Relaxed structures: Fm-3m NaCl(100) on Cc Ga2Se3(010)

8 cells of NaCl(100) on 3 of Ga2Se3(010), with [01-1] along [101]; the film is strained by +3.5% and −1.0% in the plane and −0.3% along its normal. The learned potential PET-MAD placed the film on the substrate, for up to three pairs of terminations. DFT then relaxed up to 6 Å on each side of the interface, with the rest of the substrate held and the rest of the film rigid, and the same atoms of each slab alone.

The interface (56 Cl, 48 Ga, 56 Na and 72 Se atoms), relaxed in r2SCAN+rVV10:
232
Lattice="4.5158 6.3271 0 -15.4574 6.3271 0 0 0 56" pbc="T T F"
Se -11.115 5.337 7.424
Se -4.457 5.337 7.424
Se 2.2 5.337 7.424
Se 0.116 2.292 7.576
Se -8.683 8.619 7.576
Se -2.026 8.619 7.576
Ga -9.167 6.401 8.031
Ga -2.509 6.401 8.031
Ga 4.149 6.401 8.031
Se -3.367 2.235 9.409
Se -12.166 8.562 9.409
Se -5.508 8.562 9.409
Ga -1.055 2.98 9.512
Ga -12.035 6.078 9.492
Ga -5.377 6.078 9.492
Ga 1.281 6.078 9.492
Ga -9.855 9.307 9.512
Ga -3.197 9.307 9.512
Se -7.743 5.409 9.697
Se -1.085 5.409 9.697
Se -9.884 11.736 9.697
Ga -4.388 3.164 11.435
Ga -13.187 9.491 11.435
Ga -6.529 9.491 11.435
Se 0.042 2.112 11.525
Se -10.97 5.493 11.508
Se -4.313 5.493 11.508
Se 2.345 5.493 11.508
Se -8.757 8.439 11.525
Se -2.1 8.439 11.525
Se -3.293 2.11 13.369
Ga -1.078 3.166 13.433
Se -7.607 5.497 13.389
Se -0.95 5.497 13.389
Se -12.092 8.437 13.369
Se -5.434 8.437 13.369
Ga -9.878 9.492 13.433
Ga -3.22 9.492 13.433
Se -9.749 11.824 13.389
Se -11.105 5.426 15.251
Se -4.448 5.426 15.251
Se 2.21 5.426 15.251
Ga -8.762 6.134 15.326
Ga -2.104 6.135 15.326
Ga -10.904 12.462 15.326
Ga -4.362 2.971 15.398
Ga -13.162 9.298 15.398
Ga -6.504 9.298 15.398
Se -0.048 2.263 15.473
Se -8.847 8.59 15.473
Se -2.19 8.59 15.473
Se -3.208 2.333 17.335
Ga -12.135 6.329 17.291
Ga -5.478 6.329 17.291
Ga 1.18 6.329 17.291
Se -12.007 8.66 17.335
Se -5.35 8.66 17.335
Se -7.692 5.274 17.355
Se -1.035 5.274 17.355
Se -9.834 11.601 17.355
Se 0.121 2.333 19.222
Se -11.021 5.274 19.202
Se -4.364 5.274 19.202
Se 2.294 5.274 19.202
Se -8.678 8.66 19.222
Se -2.021 8.66 19.222
Ga -8.807 6.329 19.266
Ga -2.149 6.329 19.266
Ga 4.509 6.329 19.266
Se -3.377 2.263 21.084
Se -12.176 8.59 21.084
Se -5.518 8.59 21.084
Ga -1.033 2.971 21.159
Ga -12.091 6.135 21.231
Ga -5.433 6.134 21.231
Ga 1.224 6.134 21.231
Ga -9.833 9.298 21.159
Ga -3.175 9.298 21.159
Se -7.776 5.426 21.306
Se -1.119 5.426 21.306
Se -9.918 11.753 21.306
Ga -4.407 3.165 23.124
Ga 2.251 3.166 23.124
Ga -6.549 9.492 23.124
Se 0.036 2.11 23.188
Se -10.936 5.497 23.168
Se -4.279 5.497 23.168
Se 2.379 5.497 23.168
Se -8.763 8.437 23.188
Se -2.106 8.437 23.188
Se -3.299 2.106 25.045
Se -7.625 5.486 25.033
Se -1.008 5.497 25.008
Se -12.089 8.42 25.024
Se -5.428 8.443 25.049
Se -9.76 11.822 24.983
Ga -7.708 3.156 25.119
Ga -1.069 3.167 25.109
Ga -9.879 9.502 25.09
Se 2.236 5.42 26.89
Se -4.374 5.392 26.959
Se -11.123 5.452 26.999
Ga -8.761 6.09 26.99
Ga -13.202 9.322 27.001
Ga -6.555 9.357 27.008
Ga -10.86 12.429 26.962
Se -0.044 2.237 27.136
Ga -4.378 2.941 27.077
Ga -1.984 6.092 27.053
Se -8.851 8.568 27.125
Se -2.182 8.558 27.18
Ga -5.866 6.411 28.529
Ga 1.065 6.235 28.859
Ga -12.409 6.344 28.907
Se -11.981 8.65 28.911
Se -3.13 2.242 28.951
Se -1.044 5.232 29.043
Se -5.411 8.645 28.979
Se -9.948 11.573 28.979
Se -7.834 5.328 29.072
Cl 2.07 5.559 30.991
Cl -11.751 5.919 31.179
Na -12.663 9.02 31.697
Na -6.944 9.495 31.73
Na -10.462 12.128 31.738
Na -9.068 6.511 31.751
Na -2.805 2.003 31.88
Cl 0.055 2.222 31.907
Na -0.657 5.01 31.92
Cl -9.815 9.302 31.929
Na -6.035 4.108 32.006
Cl -3.345 4.651 32.031
Na -3.682 7.377 32.008
Cl -8.756 3.74 32.089
Cl -6.387 6.852 32.057
Cl -0.983 7.756 32.067
Na 0.06 2.207 34.635
Cl -12.618 8.935 34.568
Na -9.807 9.294 34.625
Cl -10.368 12.088 34.575
Cl -2.682 1.758 34.682
Na -8.792 3.775 34.734
Na -3.26 4.587 34.716
Cl -0.405 4.956 34.693
Na -12.072 6.139 34.707
Cl -9.351 6.553 34.664
Na -6.522 6.938 34.726
Na -0.987 7.75 34.73
Cl -7.076 9.748 34.666
Cl -6.014 4.172 34.788
Na 2.315 5.369 34.767
Cl -3.745 7.338 34.789
Na -2.712 1.803 37.474
Cl 0.067 2.198 37.474
Cl -8.791 3.78 37.474
Na -6.012 4.175 37.474
Cl -3.233 4.571 37.474
Na -0.454 4.966 37.474
Cl 2.325 5.362 37.474
Cl -12.091 6.153 37.474
Na -9.312 6.548 37.474
Cl -6.533 6.943 37.474
Na -3.754 7.339 37.474
Cl -0.975 7.734 37.474
Na -12.611 8.921 37.474
Cl -9.833 9.316 37.474
Na -7.054 9.712 37.474
Na -10.354 12.084 37.474
Cl -2.712 1.803 40.241
Na 0.067 2.198 40.241
Na -8.791 3.78 40.241
Cl -6.012 4.175 40.241
Na -3.233 4.571 40.241
Cl -0.454 4.966 40.241
Na 2.325 5.362 40.241
Na -12.091 6.153 40.241
Cl -9.312 6.548 40.241
Na -6.533 6.943 40.241
Cl -3.754 7.339 40.241
Na -0.975 7.734 40.241
Cl -12.611 8.921 40.241
Na -9.833 9.316 40.241
Cl -7.054 9.712 40.241
Cl -10.354 12.084 40.241
Na -2.712 1.803 43.008
Cl 0.067 2.198 43.008
Cl -8.791 3.78 43.008
Na -6.012 4.175 43.008
Cl -3.233 4.571 43.008
Na -0.454 4.966 43.008
Cl 2.325 5.362 43.008
Cl -12.091 6.153 43.008
Na -9.312 6.548 43.008
Cl -6.533 6.943 43.008
Na -3.754 7.339 43.008
Cl -0.975 7.734 43.008
Na -12.611 8.921 43.008
Cl -9.833 9.316 43.008
Na -7.054 9.712 43.008
Na -10.354 12.084 43.008
Cl -2.71 1.804 45.763
Na 0.079 2.206 45.793
Na -8.778 3.788 45.793
Cl -6.01 4.177 45.763
Na -3.221 4.579 45.793
Cl -0.452 4.968 45.763
Na 2.337 5.37 45.793
Na -12.078 6.161 45.793
Cl -9.31 6.549 45.763
Na -6.52 6.952 45.793
Cl -3.752 7.34 45.763
Na -0.963 7.743 45.793
Cl -12.61 8.922 45.763
Na -9.82 9.324 45.793
Cl -7.052 9.713 45.763
Cl -10.352 12.086 45.763
Na -2.708 1.806 48.489
Na -6.008 4.179 48.489
Na -0.45 4.97 48.489
Na -9.308 6.551 48.489
Na -3.75 7.342 48.489
Na -12.608 8.924 48.489
Na -7.05 9.715 48.489
Na -10.35 12.088 48.489
Cl 0.07 2.199 48.592
Cl -8.788 3.781 48.592
Cl -3.23 4.572 48.592
Cl 2.328 5.363 48.592
Cl -12.088 6.154 48.592
Cl -6.53 6.945 48.592
Cl -0.972 7.736 48.592
Cl -9.83 9.317 48.592

The strained slab of Fm-3m NaCl(100) alone (56 Cl and 56 Na atoms), relaxed in r2SCAN+rVV10:
112
Lattice="4.5158 6.3271 0 -15.4574 6.3271 0 0 0 30.24" pbc="T T F"
Cl 0.064 2.193 6.775
Cl -8.793 3.776 6.775
Cl -3.234 4.569 6.773
Cl 2.322 5.357 6.775
Cl -12.093 6.148 6.773
Cl -6.536 6.939 6.771
Cl -0.977 7.731 6.775
Cl -9.836 9.313 6.774
Na -2.715 1.801 6.886
Na -6.01 4.171 6.878
Na -0.455 4.96 6.875
Na -9.312 6.544 6.876
Na -3.755 7.337 6.877
Na -12.615 8.919 6.878
Na -7.054 9.709 6.874
Na -10.356 12.08 6.878
Cl -2.716 1.798 9.595
Na 0.064 2.192 9.563
Na -8.793 3.779 9.563
Cl -6.012 4.171 9.597
Na -3.233 4.568 9.562
Cl -0.458 4.96 9.597
Na 2.319 5.355 9.561
Na -12.089 6.15 9.562
Cl -9.313 6.547 9.597
Na -6.532 6.942 9.559
Cl -3.755 7.335 9.598
Na -0.976 7.729 9.562
Cl -12.616 8.916 9.598
Na -9.833 9.313 9.562
Cl -7.055 9.708 9.595
Cl -10.355 12.078 9.598
Na -2.715 1.797 12.351
Cl 0.064 2.192 12.351
Cl -8.794 3.774 12.351
Na -6.015 4.17 12.351
Cl -3.236 4.565 12.351
Na -0.457 4.96 12.351
Cl 2.322 5.356 12.351
Cl -12.094 6.147 12.351
Na -9.315 6.542 12.351
Cl -6.536 6.938 12.351
Na -3.757 7.333 12.351
Cl -0.978 7.728 12.351
Na -12.615 8.915 12.351
Cl -9.836 9.31 12.351
Na -7.057 9.706 12.351
Na -10.357 12.078 12.351
Cl -2.715 1.797 15.118
Na 0.064 2.192 15.118
Na -8.794 3.774 15.118
Cl -6.015 4.17 15.118
Na -3.236 4.565 15.118
Cl -0.457 4.96 15.118
Na 2.322 5.356 15.118
Na -12.094 6.147 15.118
Cl -9.315 6.542 15.118
Na -6.536 6.938 15.118
Cl -3.757 7.333 15.118
Na -0.978 7.728 15.118
Cl -12.615 8.915 15.118
Na -9.836 9.31 15.118
Cl -7.057 9.706 15.118
Cl -10.357 12.078 15.118
Na -2.715 1.797 17.885
Cl 0.064 2.192 17.885
Cl -8.794 3.774 17.885
Na -6.015 4.17 17.885
Cl -3.236 4.565 17.885
Na -0.457 4.96 17.885
Cl 2.322 5.356 17.885
Cl -12.094 6.147 17.885
Na -9.315 6.542 17.885
Cl -6.536 6.938 17.885
Na -3.757 7.333 17.885
Cl -0.978 7.728 17.885
Na -12.615 8.915 17.885
Cl -9.836 9.31 17.885
Na -7.057 9.706 17.885
Na -10.357 12.078 17.885
Cl -2.714 1.798 20.64
Cl -6.013 4.171 20.64
Cl -0.456 4.962 20.64
Cl -9.313 6.544 20.64
Cl -3.756 7.335 20.64
Cl -12.613 8.916 20.64
Cl -7.055 9.707 20.64
Cl -10.355 12.08 20.64
Na 0.076 2.2 20.671
Na -8.782 3.782 20.671
Na -3.224 4.573 20.671
Na 2.334 5.364 20.671
Na -12.082 6.155 20.671
Na -6.524 6.946 20.671
Na -0.966 7.737 20.671
Na -9.824 9.318 20.671
Na -2.712 1.8 23.366
Na -6.011 4.173 23.366
Na -0.454 4.964 23.366
Na -9.311 6.545 23.366
Na -3.754 7.336 23.366
Na -12.611 8.918 23.366
Na -7.053 9.709 23.366
Na -10.353 12.082 23.366
Cl 0.066 2.193 23.469
Cl -8.791 3.775 23.469
Cl -3.234 4.566 23.469
Cl 2.324 5.357 23.469
Cl -12.091 6.148 23.469
Cl -6.533 6.939 23.469
Cl -0.976 7.73 23.469
Cl -9.833 9.312 23.469
